Relaxed structures: NaSbO3/BiAlO3 on La0.5Y0.5AlO3(001)

Each layer is strained to the substrate's lattice, and an alloy is one ordered cell. In a superlattice, the layers' middles were held while the interfaces relaxed.

Bulk BiAlO3, strained in its (001) plane, started from a⁻a⁻c⁺ tilts (BiAlO3), relaxed in r2SCAN:
{"group": "Pnma", "cell": {"a": 5.302, "b": 7.616, "c": 5.302}, "sites": [["Al", "4a", 0, 0, 0], ["Bi", "4c", 0.0329, 0.75, 0.4945], ["O", "4c", 0.0124, 0.25, 0.0619], ["O", "8d", 0.2182, 0.0319, 0.7176]]}

Bulk BiAlO3, strained in its (001) plane, started from a⁻a⁻c⁻ tilts (BiAlO3), relaxed in r2SCAN:
{"group": "C2/c", "cell": {"a": 9.219, "b": 5.302, "c": 5.302, "beta": 124.4}, "sites": [["Al", "4d", 0.25, 0.25, 0.5], ["Bi", "4e", 0, 0.2571, 0.75], ["O", "4e", 0, 0.2989, 0.25], ["O", "8f", 0.2293, 0.0382, 0.1916]]}

A superlattice of the two layers (11 Al, 11 Bi, 13 Na, 72 O and 13 Sb atoms), relaxed in r2SCAN:
120
Lattice="5.302 0 0 0 5.302 0 0 0 46.1581" pbc="T T T"
O 3.807 1.152 0.309
O 4.194 3.837 0.284
O 0.33 0.106 1.923
Bi 5.265 2.414 1.924
O 2.331 2.717 1.912
Bi 2.629 5.15 1.953
O 3.822 1.189 3.591
O 4.124 3.83 3.614
Al 5.291 5.298 3.823
Al 2.667 2.665 3.864
O 1.18 1.485 4.064
O 1.486 4.133 4.054
Bi 2.62 0.177 5.733
O 2.974 2.586 5.735
Bi 0.027 2.831 5.716
O 4.984 5.242 5.724
O 1.154 1.494 7.373
O 1.497 4.145 7.373
Al 0 0 7.616
Al 2.651 2.651 7.616
O 3.805 1.157 7.858
O 4.148 3.808 7.858
O 0.328 0.066 9.519
Bi 5.273 2.477 9.519
O 2.323 2.717 9.519
Bi 2.68 5.128 9.519
O 3.805 1.157 11.181
O 4.148 3.808 11.181
Al 0 0 11.423
Al 2.651 2.651 11.423
O 1.154 1.494 11.666
O 1.497 4.145 11.666
Bi 2.622 0.174 13.327
O 2.979 2.585 13.327
Bi 0.029 2.825 13.327
O 4.974 5.236 13.327
O 1.14 1.502 14.992
O 1.503 4.154 14.983
Al 2.657 2.657 15.223
Al 5.29 5.291 15.217
O 4.153 3.799 15.435
O 3.79 1.142 15.464
O 0.318 0.06 17.107
Bi 5.271 2.445 17.097
O 2.355 2.727 17.111
Bi 2.645 5.13 17.146
O 3.852 1.2 18.753
O 4.14 3.805 18.856
Al 0.006 0.019 19.028
Al 2.633 2.627 19.021
O 1.143 1.491 19.178
O 1.439 4.096 19.241
Bi 0.02 2.839 20.634
Na 2.639 0.123 20.722
O 2.975 2.527 20.962
O 4.949 5.248 20.971
O 1.65 4.283 22.545
O 1.013 1.644 22.65
Sb 0.007 0 22.914
Sb 2.667 2.644 22.913
O 4.309 3.661 23.214
O 3.687 1.03 23.271
O 0.454 0.105 24.844
O 2.223 2.798 24.842
Na 5.285 2.433 24.852
Na 2.687 5.092 24.854
O 3.684 1.035 26.433
O 4.287 3.684 26.436
Sb 0.007 0 26.779
Sb 2.66 2.654 26.778
O 1.027 1.626 27.103
O 1.637 4.275 27.119
Na 2.625 0.217 28.717
O 3.1 2.524 28.707
Na 0.035 2.866 28.711
O 4.859 5.179 28.706
O 1.02 1.623 30.306
O 1.631 4.274 30.306
Sb 0 0 30.641
Sb 2.651 2.651 30.641
O 3.671 1.028 30.976
O 4.282 3.679 30.976
O 0.439 0.124 32.581
Na 5.273 2.439 32.581
O 2.212 2.775 32.581
Na 2.68 5.09 32.581
O 3.671 1.028 34.185
O 4.282 3.679 34.185
Sb 0 0 34.52
Sb 2.651 2.651 34.52
O 1.02 1.623 34.855
O 1.631 4.274 34.855
Na 2.622 0.212 36.46
O 3.09 2.527 36.46
Na 0.029 2.863 36.46
O 4.863 5.178 36.46
O 1.02 1.616 38.047
O 1.623 4.27 38.044
Sb 2.645 2.65 38.383
Sb 5.301 5.3 38.403
O 3.669 1.03 38.727
O 4.274 3.678 38.728
O 0.441 0.122 40.335
Na 5.256 2.425 40.327
O 2.182 2.781 40.301
Na 2.678 5.087 40.321
O 3.666 1.032 41.905
O 4.267 3.68 41.909
Sb 2.638 2.647 42.211
Sb 5.291 5.299 42.289
O 1.019 1.63 42.591
O 1.632 4.266 42.595
Na 2.634 0.169 44.207
O 3.084 2.519 44.153
Na 0.025 2.851 44.217
O 4.909 5.199 44.198
O 1.018 1.613 45.95
Al 5.301 0.012 45.974
Sb 2.638 2.686 46.02
O 1.585 4.318 45.953
